Relaxed point defects in W18C19 (P-6)

Each is one defect in a periodic cell, named by the atoms that it adds and removes. Nearby atoms may have rearranged, and its site needn't be the most stable one. Unless it was free, the lattice is the bulk crystal's, which may come from another functional.

One interstitial H atom (C38HW36), relaxed in r2SCAN with the lattice free:
75
Lattice="0 0 5.6673 6.3518 11.0068 0 -12.7089 0.0031 0" pbc="T T T"
W -6.005 8.101 0.006
W -3.682 9.824 0.006
C -9.354 0.368 1.415
C -4.356 0.963 1.415
C 0.767 1.771 1.415
C -7.024 2.117 1.415
C -2.017 2.704 1.415
C -9.684 3.282 1.415
C -4.688 3.851 1.415
C 0.328 4.441 1.415
C -7.36 5.011 1.415
C -2.342 5.592 1.415
C 2.672 6.167 1.415
C -5.02 6.737 1.415
C -0.002 7.328 1.415
C -7.686 7.896 1.415
C -2.664 8.486 1.415
C 2.327 9.052 1.415
C -5.206 9.45 1.415
C -0.334 10.226 1.415
C 4.423 10.775 1.415
W -7.687 0.572 2.832
W -2.673 1.133 2.832
W -10.385 1.736 2.831
W -5.353 2.31 2.832
W -0.324 2.88 2.832
W -8.025 3.467 2.832
W -3.017 4.049 2.832
W 2.01 4.629 2.832
W -5.688 5.204 2.832
W -0.673 5.785 2.831
W -8.363 6.359 2.832
W -3.342 6.938 2.834
W 1.669 7.516 2.832
W -6.005 8.101 2.823
W -1.003 8.681 2.832
W 4.009 9.274 2.831
W -3.682 9.824 2.824
W 1.329 10.415 2.832
C -9.369 0.373 4.249
C -4.357 0.962 4.249
C 0.774 1.777 4.249
C -7.023 2.116 4.249
C -2.014 2.702 4.249
C -9.689 3.279 4.249
C -4.686 3.853 4.249
C 0.328 4.441 4.249
C -7.357 5.012 4.249
C -2.342 5.592 4.249
C 2.673 6.166 4.249
C -5.02 6.75 4.249
C -0.002 7.327 4.249
C -7.688 7.911 4.249
C -2.677 8.489 4.249
C 2.332 9.056 4.249
C -5.291 9.564 4.249
C -0.336 10.223 4.249
H -5.939 10.443 4.249
C 4.417 10.771 4.249
W -7.687 0.572 5.665
W -2.673 1.133 5.665
W -10.385 1.736 5.666
W -5.353 2.31 5.665
W -0.324 2.88 5.665
W -8.025 3.467 5.665
W -3.017 4.049 5.665
W 2.01 4.629 5.665
W -5.688 5.204 5.665
W -0.673 5.785 5.666
W -8.363 6.359 5.665
W -3.342 6.938 5.663
W 1.669 7.516 5.665
W -1.003 8.681 5.665
W 4.009 9.274 5.666
W 1.329 10.415 5.665
